Relaxed surfaces of CoMn3As4 (P-3m1)

Miller indices refer to the conventional cell with roughly a = 3.7 Å, c = 11.0 Å. A slab's termination, or an adsorbate's site, needn't be the most stable one. Unless it was free, the lattice is the bulk crystal's, which may come from another functional.

A (10-13) slab (40 As, 10 Co and 30 Mn atoms, net moment 117.8 μB), relaxed in r2SCAN:
80
Lattice="7.4531 0 0 1.8633 14.642 0 0 0 26.3851" pbc="T T F"
As 5.588 8.504 7.653
As 1.867 8.635 7.708
As 1.863 12.049 7.868
As 5.592 12.049 7.945
Mn 3.817 10.213 7.994
Mn 7.364 10.208 8
Mn 1.878 6.213 8.435
Mn 5.579 6.155 8.475
As 2.011 0.113 8.591
As 5.438 0.112 8.602
Mn 7.47 1.903 8.916
As 1.879 3.728 8.907
As 5.579 3.689 8.907
Mn 3.719 1.906 8.975
Co 1.862 13.956 9.113
Co 3.75 12.4 9.482
Co 7.43 12.398 9.487
As 7.455 6.628 10.136
As 3.728 6.639 10.154
Mn 5.594 8.447 10.246
Mn 1.861 8.449 10.26
As 3.74 10.233 10.518
As 7.44 10.235 10.526
Mn 7.454 4.104 10.739
Mn 3.728 4.109 10.762
As 5.588 12.61 11.022
As 1.865 12.625 11.059
Mn 3.739 14.476 11.182
Mn 7.441 14.472 11.188
As 3.727 1.608 11.482
As 7.453 1.633 11.489
Co 1.867 10.377 12.014
Co 5.587 10.375 12.035
As 1.858 4.464 12.554
As 5.596 4.458 12.553
Mn 3.73 6.241 12.724
Mn 7.45 6.254 12.711
As 1.864 8.088 12.824
As 5.588 8.082 12.825
Mn 1.863 1.986 13.193
Mn 5.59 1.986 13.193
As 3.726 10.526 13.561
As 7.455 10.532 13.56
Mn 1.86 12.373 13.661
Mn 5.592 12.36 13.674
As 3.732 14.15 13.831
As 7.447 14.156 13.832
Co 3.723 8.237 14.371
Co 7.456 8.239 14.35
As 3.727 2.339 14.896
As 7.452 2.364 14.903
Mn 1.851 4.138 15.203
Mn 5.602 4.142 15.198
As 3.725 5.989 15.326
As 7.454 6.004 15.363
Mn 1.861 14.505 15.623
Mn 5.589 14.51 15.646
As 1.85 8.381 15.867
As 5.603 8.378 15.859
Mn 3.729 10.165 16.125
Mn 7.449 10.167 16.14
As 1.861 11.975 16.231
As 5.588 11.986 16.249
Co 1.84 6.214 16.903
Co 5.613 6.216 16.898
Co 3.728 4.658 17.273
Mn 7.461 2.066 17.411
As 1.847 0.244 17.478
As 5.601 0.283 17.479
Mn 3.71 2.069 17.469
As 1.715 3.859 17.794
As 5.742 3.86 17.783
Mn 3.712 12.401 17.95
Mn 7.464 12.459 17.91
As 7.451 6.565 18.44
Mn 1.773 8.401 18.391
Mn 5.679 8.406 18.385
As 3.727 6.565 18.517
As 3.723 9.979 18.677
As 7.455 10.11 18.732

A (10-13) slab (20 As, 5 Co and 15 Mn atoms, net moment 58.7 μB), relaxed in r2SCAN with the first 15 atoms held:
40
Lattice="3.7265 0 0 1.8633 14.642 0 0 0 25.8386" pbc="T T F"
Mn 3.727 4.12 10.772
As 1.863 12.639 11.111
Mn 3.727 14.458 11.28
As 3.727 1.62 11.436
Co 1.863 10.374 11.982
As 1.863 4.486 12.529
Mn 3.727 6.29 12.684
As 1.863 8.109 12.853
Mn 1.863 1.986 13.193
As 3.727 10.505 13.532
Mn 1.863 12.324 13.701
As 3.727 14.128 13.857
Co 3.727 8.24 14.403
As 3.727 2.352 14.95
Mn 1.863 4.156 15.105
As 1.864 8.644 7.662
Mn 3.727 10.285 7.98
As 1.864 12.158 7.977
As 1.864 0.385 8.389
Mn 1.864 6.265 8.414
Mn 3.727 2.061 8.887
As 1.864 3.817 8.93
Co 1.864 14.089 9.248
Co 3.727 12.37 9.553
As 3.727 6.656 10.117
Mn 1.864 8.456 10.249
As 3.726 10.216 10.513
As 3.726 5.987 15.367
Mn 1.864 14.502 15.673
As 1.863 8.34 15.889
Mn 3.726 10.152 16.145
As 1.862 11.967 16.255
Co 1.863 6.136 16.906
As 1.863 0.285 17.502
Mn 3.726 2.15 17.469
As 1.863 3.833 17.624
Mn 3.725 12.434 17.945
As 3.726 6.556 18.422
Mn 1.863 8.362 18.39
As 3.726 10.035 18.708

A (10-12) slab (32 As, 8 Co and 24 Mn atoms, net moment 94.9 μB), relaxed in r2SCAN:
64
Lattice="7.4531 0 0 0 12.7401 0 0 0 25.4097" pbc="T T F"
Mn 1.859 6.155 7.582
As 1.864 3.801 8.132
As 5.538 3.993 8.191
Mn 7.316 2.228 8.393
As 3.708 10.54 8.441
As 0.024 10.587 8.401
As 2.063 0.44 8.608
As 5.423 0.419 8.583
Mn 3.795 2.231 8.666
As 3.808 7.097 8.685
As 7.384 7.129 8.702
Mn 5.572 8.852 8.723
Mn 1.889 8.804 8.811
Co 0.019 0.032 9.543
Mn 7.43 4.686 9.832
Mn 3.74 4.765 9.853
Co 5.592 11.122 9.943
Co 1.885 11.128 9.96
As 0.006 2.295 10.981
As 3.738 2.502 11.128
Mn 1.99 0.643 11.219
Mn 5.496 0.635 11.235
As 5.593 9.065 11.244
Mn 0.008 7.225 11.317
Mn 3.729 7.22 11.316
As 1.866 9.069 11.266
As 3.742 11.512 11.405
As 1.846 5.404 11.548
As 0.018 11.508 11.514
As 5.615 5.41 11.55
Mn 1.871 3.097 12.697
Mn 5.598 3.103 12.712
Co 0.001 9.443 12.707
Co 3.727 9.497 12.703
As 1.888 0.79 13.859
As 5.573 0.796 13.862
As 3.745 7.432 13.895
As 0.015 7.428 14.004
As 5.592 9.871 14.144
Mn 0.002 11.72 14.093
Mn 3.734 11.715 14.093
Mn 1.77 5.565 14.175
Mn 5.717 5.557 14.191
As 1.867 9.875 14.165
As 0.011 3.698 14.282
As 3.733 3.905 14.429
Co 1.865 7.818 15.467
Co 5.612 7.812 15.45
Mn 0.013 1.435 15.556
Mn 3.703 1.514 15.578
Co 3.746 6.168 15.867
Mn 5.615 10.136 16.599
Mn 0.068 3.969 16.743
Mn 1.846 10.088 16.687
As 0.081 11.843 16.725
As 3.657 11.811 16.708
As 1.697 5.781 16.827
As 5.79 5.76 16.802
Mn 3.59 3.972 17.017
As 3.751 8.353 17.008
As 7.434 8.4 16.968
As 1.811 2.207 17.219
As 5.59 2.399 17.278
Mn 5.585 0.045 17.828

A (10-11) slab (32 As, 8 Co and 24 Mn atoms, net moment 93.1 μB), relaxed in r2SCAN:
64
Lattice="3.7265 0 0 0 22.8967 0 0 0 26.6656" pbc="T T F"
As 1.863 4.198 7.2
As 0 15.525 7.339
Mn 0 2.546 7.727
As 1.863 0.815 8.071
Mn 1.863 13.863 8.068
As 0 12.295 8.524
Mn 0 5.104 8.693
Mn 1.863 16.59 8.72
As 1.863 9.534 8.854
As 0 21.174 8.932
Co 0 0.655 9.477
Mn 0 7.99 9.583
Mn 1.863 19.546 9.679
As 1.863 6.279 9.98
As 0 17.803 10.032
Co 0 10.509 10.122
As 0 3.044 10.269
Co 1.863 22.006 10.334
As 1.863 14.705 10.451
Mn 0 13.012 10.928
Mn 1.863 1.547 11.133
As 1.863 11.264 11.447
Mn 1.863 4.289 11.706
As 0 22.755 11.738
Mn 0 15.832 11.825
As 0 8.881 11.93
As 1.863 20.323 12.102
Mn 1.863 7.1 12.484
Mn 0 18.596 12.624
As 0 5.386 13.126
Co 1.863 9.649 13.233
As 1.863 16.925 13.255
As 0 13.781 13.411
Co 0 21.057 13.432
As 1.863 2.424 13.539
Mn 1.863 12.11 14.041
Mn 0 0.709 14.181
As 0 10.383 14.563
As 1.863 21.825 14.735
Mn 1.863 14.874 14.841
As 1.863 7.951 14.927
Mn 0 3.52 14.959
As 0 19.442 15.218
Mn 0 6.263 15.532
Mn 1.863 17.694 15.738
As 0 16.001 16.215
Co 0 8.7 16.331
As 1.863 4.765 16.396
Co 1.863 20.197 16.544
As 1.863 12.903 16.634
As 0 1.53 16.686
Mn 0 11.16 16.986
Mn 1.863 22.716 17.082
Co 1.863 7.154 17.188
As 1.863 9.532 17.734
As 0 21.172 17.812
Mn 0 14.116 17.946
Mn 1.863 2.706 17.973
As 1.863 18.411 18.142
As 0 6.994 18.594
Mn 0 16.843 18.598
Mn 1.863 5.263 18.939
As 1.863 15.181 19.326
As 0 3.612 19.465

A (10-10) slab (16 As, 4 Co and 12 Mn atoms, net moment 47.7 μB), relaxed in r2SCAN:
32
Lattice="3.7265 0 0 0 10.9841 0 0 0 26.1133" pbc="T T F"
As 0 3.998 7.168
As 0 9.913 7.205
Mn 1.863 5.391 8.239
Mn 1.863 8.455 8.246
Mn 1.863 2.617 8.281
Co 1.863 10.931 8.301
As 0 6.927 9.143
As 0 1.12 9.222
As 1.863 4.034 10.43
As 1.863 9.885 10.421
Co 0 0.002 11.449
Mn 0 5.495 11.422
Mn 0 8.376 11.393
Mn 0 2.583 11.455
As 1.863 1.13 12.522
As 1.863 6.937 12.486
As 0 4.048 13.627
As 0 9.855 13.591
Mn 1.863 2.608 14.72
Mn 1.863 5.489 14.691
Mn 1.863 8.401 14.658
Co 1.863 10.982 14.665
As 0 1.099 15.692
As 0 6.95 15.684
As 1.863 9.864 16.891
As 1.863 4.057 16.971
Co 0 0.053 17.812
Mn 0 8.367 17.833
Mn 0 2.529 17.867
Mn 0 5.593 17.874
As 1.863 1.071 18.908
As 1.863 6.986 18.945
